Relaxed point defects in Nd2PdTe3 (Pnma)

Each is one defect in a periodic cell, named by the atoms that it adds and removes. Nearby atoms may have rearranged, and its site needn't be the most stable one. Unless it was free, the lattice is the bulk crystal's, which may come from another functional.

Te in place of one Nd atom (Nd23Pd12Te37, charge -2, atomic moments summing to 0.6 μB), relaxed in r2SCAN+rVV10:
72
Lattice="0 0 12.142 12.5463 0 0 0 13.2704 0" pbc="T T T"
Nd 8.755 5.561 0.117
Nd 8.76 9.935 0.139
Nd 8.827 1.12 0.172
Te 10.982 3.437 0.711
Te 10.977 12.076 0.709
Te 11.049 7.748 0.774
Te 6.833 3.361 1.522
Te 6.815 12.169 1.524
Te 6.723 7.757 1.554
Te 0.766 1.054 1.746
Te 4.084 1.106 2.289
Nd 0.331 5.476 2.284
Nd 0.341 10.044 2.289
Te 3.66 5.39 2.371
Te 3.684 10.067 2.363
Pd 2.243 3.07 2.533
Pd 2.268 12.326 2.495
Pd 2.591 7.739 2.897
Pd 9.026 3.276 3.041
Pd 9.007 12.178 3.035
Pd 8.91 7.723 3.059
Te 10.205 1.094 3.84
Nd 6.695 5.508 3.841
Nd 6.695 9.99 3.845
Nd 6.861 1.125 3.891
Te 10.056 5.534 3.899
Te 10.045 9.933 3.89
Te 0.539 7.744 4.617
Te 0.607 3.394 4.714
Te 0.614 12.089 4.726
Te 4.884 7.742 5.347
Te 4.915 3.302 5.395
Te 4.912 12.186 5.395
Nd 2.579 1.111 5.812
Nd 2.596 5.546 5.922
Nd 2.594 9.951 5.937
Nd 10.086 3.299 6.18
Nd 10.024 7.744 6.232
Nd 10.092 12.188 6.177
Te 7.792 1.111 6.918
Te 7.75 5.535 6.884
Te 7.753 9.969 6.885
Te 12.036 5.562 7.549
Te 12.034 9.931 7.546
Te 12.049 1.111 7.58
Te 2.49 3.305 8.262
Te 2.486 7.736 8.279
Te 2.496 12.172 8.278
Nd 5.867 3.343 8.398
Nd 5.849 7.753 8.396
Nd 5.866 12.155 8.4
Pd 3.685 1.107 9.043
Pd 9.876 1.098 9.118
Pd 3.619 5.516 9.108
Pd 9.854 5.527 9.064
Pd 3.617 9.949 9.12
Pd 9.865 9.944 9.08
Te 8.707 3.323 9.933
Nd 12.065 3.378 9.857
Te 8.721 7.739 9.934
Nd 12.106 7.741 9.892
Nd 12.072 12.103 9.853
Te 8.706 12.153 9.943
Te 5.762 1.112 10.711
Te 5.708 5.551 10.747
Te 5.714 9.939 10.752
Te 1.495 1.116 11.163
Te 1.45 5.536 11.39
Te 1.449 9.94 11.385
Nd 3.725 3.294 12.044
Nd 3.703 12.178 12.038
Nd 3.701 7.74 12.122

Te in place of one Pd atom (Nd24Pd11Te37, charge +2), relaxed in r2SCAN+rVV10:
72
Lattice="0 0 12.142 12.5463 0 0 0 13.2704 0" pbc="T T T"
Nd 8.774 1.097 0.24
Nd 8.809 5.539 0.188
Nd 8.794 9.932 0.176
Te 11.062 3.324 0.838
Te 11.086 7.738 0.771
Te 11.057 12.143 0.832
Te 6.771 3.336 1.524
Te 6.781 7.732 1.479
Te 6.768 12.132 1.526
Nd 0.369 1.102 2.254
Te 3.782 1.106 2.284
Nd 0.389 5.544 2.265
Te 3.791 5.543 2.264
Nd 0.387 9.938 2.257
Te 3.788 9.94 2.259
Pd 2.616 7.744 3.037
Pd 2.649 3.335 3.06
Pd 8.933 3.328 3.067
Pd 8.915 7.748 3.067
Pd 2.649 12.151 3.064
Pd 8.936 12.153 3.058
Nd 6.695 1.099 3.842
Nd 6.716 5.518 3.835
Nd 6.719 9.943 3.83
Te 10.046 1.102 3.877
Te 10.056 5.543 3.89
Te 10.06 9.941 3.9
Te 0.451 12.11 4.55
Te 0.46 3.347 4.556
Te 0.477 7.734 4.605
Te 4.91 7.732 5.325
Te 4.853 3.337 5.377
Te 4.851 12.125 5.359
Nd 2.499 1.091 5.523
Nd 2.587 5.585 5.741
Nd 2.576 9.889 5.753
Nd 10.034 3.307 6.219
Nd 10.016 7.741 6.248
Nd 10.035 12.179 6.233
Te 7.758 1.113 6.885
Te 7.771 5.527 6.894
Te 7.761 9.973 6.9
Te 12.018 1.114 7.569
Te 12.101 5.518 7.562
Te 12.08 9.959 7.576
Te 2.133 11.918 8.137
Te 2.152 3.596 8.169
Te 2.554 7.755 8.279
Te 3.598 1.135 8.402
Nd 5.987 3.336 8.429
Nd 5.909 7.744 8.368
Nd 5.951 12.177 8.395
Pd 3.635 10.065 9.029
Pd 9.844 1.086 9.105
Pd 3.635 5.477 9.073
Pd 9.91 5.49 9.051
Pd 9.886 9.964 9.062
Te 8.804 7.718 9.926
Nd 12.164 7.738 9.897
Te 8.768 3.314 10.01
Nd 12.046 3.256 9.974
Te 8.742 12.144 10.006
Nd 12.038 12.199 9.965
Te 5.72 5.537 10.707
Te 5.701 9.92 10.693
Te 5.906 1.099 10.83
Te 1.464 1.096 11.412
Te 1.455 5.502 11.399
Te 1.456 9.972 11.392
Nd 3.696 7.734 12.033
Nd 3.752 3.317 12.088
Nd 3.751 12.148 12.075

Te in place of one Pd atom (Nd24Pd11Te37, charge -2), relaxed in r2SCAN+rVV10:
72
Lattice="0 0 12.142 12.5463 0 0 0 13.2704 0" pbc="T T T"
Nd 8.816 5.537 0.221
Nd 8.815 9.956 0.211
Nd 8.883 1.107 0.295
Te 11.141 3.329 0.778
Te 11.109 7.74 0.769
Te 11.141 12.14 0.782
Te 6.794 3.352 1.527
Te 6.765 7.764 1.499
Te 6.804 12.167 1.524
Te 3.807 1.107 2.182
Nd 0.421 5.516 2.25
Te 3.791 5.53 2.191
Te 3.798 9.979 2.18
Nd 0.441 1.108 2.3
Nd 0.421 9.964 2.264
Pd 2.602 7.764 2.91
Pd 2.678 3.316 3.044
Pd 8.921 7.72 3.041
Pd 8.946 3.291 3.08
Pd 8.965 12.132 3.075
Pd 2.675 12.177 3.067
Nd 6.698 1.104 3.827
Nd 6.702 5.526 3.813
Nd 6.704 9.983 3.814
Te 10.085 1.088 3.868
Te 10.062 5.522 3.864
Te 10.072 9.918 3.871
Te 0.499 3.337 4.569
Te 0.515 7.719 4.576
Te 0.492 12.135 4.579
Te 4.879 3.275 5.309
Te 4.944 7.758 5.296
Te 4.857 12.184 5.317
Nd 2.68 5.58 5.672
Nd 2.612 9.89 5.74
Nd 2.492 1.114 5.979
Nd 9.985 3.323 6.231
Nd 9.887 7.731 6.218
Nd 10.006 12.137 6.228
Te 7.767 1.089 6.877
Te 7.683 5.515 6.865
Te 7.697 9.967 6.876
Te 12.002 1.097 7.536
Te 11.888 9.852 7.536
Te 11.832 5.589 7.55
Te 2.166 3.741 7.957
Te 2.181 11.791 8.011
Te 2.502 7.734 8.204
Nd 5.833 7.737 8.369
Nd 5.93 3.299 8.458
Nd 5.906 12.196 8.462
Te 3.811 1.13 8.722
Pd 9.9 1.111 9.141
Pd 3.711 5.522 9.095
Pd 3.675 9.958 9.119
Pd 9.811 5.558 9.231
Pd 9.812 9.95 9.152
Nd 12.094 3.334 9.842
Nd 12.082 7.723 9.844
Nd 12.087 12.117 9.846
Te 8.777 3.302 10.036
Te 8.682 7.76 10.029
Te 8.771 12.176 10.022
Te 5.758 5.517 10.735
Te 5.756 9.953 10.728
Te 6.098 1.1 10.914
Te 1.459 5.52 11.349
Te 1.384 1.099 11.387
Te 1.448 9.949 11.359
Nd 3.762 3.256 11.944
Nd 3.718 7.735 11.939
Nd 3.749 12.203 11.94

Te in place of one Pd atom (Nd24Pd11Te37, charge +1, atomic moments summing to 0.7 μB), relaxed in r2SCAN+rVV10:
72
Lattice="0 0 12.142 12.5463 0 0 0 13.2704 0" pbc="T T T"
Nd 8.766 1.103 0.219
Nd 8.81 5.534 0.196
Nd 8.8 9.947 0.188
Te 11.074 3.316 0.807
Te 11.08 7.739 0.77
Te 11.073 12.152 0.801
Te 6.773 3.338 1.531
Te 6.781 7.74 1.499
Te 6.773 12.151 1.529
Nd 0.369 1.105 2.232
Te 3.784 1.111 2.267
Nd 0.376 5.55 2.259
Te 3.781 5.555 2.263
Nd 0.379 9.938 2.259
Te 3.788 9.941 2.251
Pd 2.632 3.338 3.03
Pd 2.584 7.754 3.008
Pd 2.633 12.154 3.028
Pd 8.933 3.305 3.074
Pd 8.923 7.739 3.073
Pd 8.939 12.159 3.064
Nd 6.704 1.101 3.85
Nd 6.713 5.526 3.837
Nd 6.716 9.949 3.832
Te 10.065 1.097 3.892
Te 10.045 5.528 3.891
Te 10.052 9.944 3.898
Te 0.456 3.362 4.553
Te 0.47 7.733 4.607
Te 0.459 12.099 4.557
Te 4.909 7.738 5.341
Te 4.855 12.12 5.343
Te 4.859 3.345 5.355
Nd 2.497 1.101 5.452
Nd 2.583 5.592 5.75
Nd 2.575 9.882 5.774
Nd 10.024 3.304 6.246
Nd 9.985 7.74 6.249
Nd 10.026 12.173 6.251
Te 7.741 1.109 6.891
Te 7.744 5.517 6.9
Te 7.738 9.975 6.902
Te 12.068 1.103 7.556
Te 12.026 5.533 7.554
Te 12.026 9.941 7.565
Te 2.26 3.67 8.192
Te 2.486 7.733 8.241
Te 2.286 11.823 8.207
Te 3.551 1.122 8.283
Nd 5.935 3.333 8.434
Nd 5.89 7.742 8.389
Nd 5.918 12.175 8.41
Pd 9.889 1.097 9.084
Pd 9.875 5.513 9.104
Pd 9.868 9.957 9.107
Pd 3.661 5.574 9.181
Pd 3.668 9.888 9.153
Nd 12.08 3.28 9.924
Nd 12.127 7.732 9.878
Nd 12.082 12.175 9.918
Te 8.766 3.301 9.994
Te 8.764 7.731 9.965
Te 8.757 12.168 9.991
Te 5.772 5.531 10.74
Te 5.766 9.955 10.735
Te 5.877 1.109 10.818
Te 1.48 1.102 11.384
Te 1.459 5.527 11.4
Te 1.456 9.943 11.397
Nd 3.732 7.74 12.015
Nd 3.752 3.334 12.071
Nd 3.746 12.142 12.057

Te in place of one Pd atom (Nd24Pd11Te37, charge -1, atomic moments summing to 0.6 μB), loosely relaxed in r2SCAN+rVV10:
72
Lattice="0 0 12.142 12.5463 0 0 0 13.2704 0" pbc="T T T"
Nd 8.807 5.543 0.206
Nd 8.811 9.959 0.208
Nd 8.831 1.123 0.266
Te 11.109 3.335 0.768
Te 11.099 7.742 0.766
Te 11.111 12.155 0.808
Te 6.786 3.355 1.533
Te 6.768 7.766 1.494
Te 6.786 12.163 1.521
Te 3.801 1.112 2.226
Nd 0.406 5.529 2.245
Te 3.788 5.546 2.221
Te 3.801 9.972 2.193
Nd 0.426 1.119 2.269
Nd 0.412 9.961 2.258
Pd 2.592 7.772 2.923
Pd 8.925 7.733 3.045
Pd 2.668 3.329 3.059
Pd 8.941 3.297 3.078
Pd 8.953 12.145 3.065
Pd 2.67 12.168 3.064
Nd 6.698 1.097 3.835
Nd 6.709 5.538 3.816
Nd 6.71 9.977 3.815
Te 10.081 1.096 3.876
Te 10.056 5.527 3.867
Te 10.073 9.934 3.873
Te 0.473 3.358 4.56
Te 0.509 7.725 4.587
Te 0.485 12.128 4.57
Te 4.885 3.299 5.296
Te 4.936 7.762 5.306
Te 4.854 12.145 5.326
Nd 2.65 5.581 5.706
Nd 2.482 1.122 5.823
Nd 2.595 9.882 5.773
Nd 9.995 3.326 6.241
Nd 9.935 7.73 6.216
Nd 10.024 12.153 6.229
Te 7.765 1.094 6.877
Te 7.689 5.516 6.873
Te 7.731 9.949 6.874
Te 12.021 1.098 7.545
Te 11.971 9.9 7.539
Te 11.875 5.587 7.553
Te 2.189 3.687 7.989
Te 2.179 11.817 8.108
Te 2.513 7.699 8.228
Nd 5.89 3.298 8.428
Nd 5.85 7.728 8.376
Nd 5.97 12.158 8.45
Te 3.759 0.988 8.59
Pd 9.892 1.111 9.126
Pd 3.705 5.479 9.125
Pd 3.65 9.93 9.091
Pd 9.856 9.956 9.124
Pd 9.82 5.551 9.2
Nd 12.096 3.326 9.847
Nd 12.105 7.727 9.854
Nd 12.071 12.154 9.902
Te 8.759 3.306 10.01
Te 8.712 7.767 10.007
Te 8.783 12.17 10.021
Te 5.769 5.53 10.737
Te 5.738 9.951 10.718
Te 6.014 1.117 10.881
Te 1.462 1.117 11.341
Te 1.466 5.51 11.36
Te 1.454 9.957 11.373
Nd 3.773 3.3 12.012
Nd 3.719 7.733 11.959
Nd 3.75 12.188 11.988
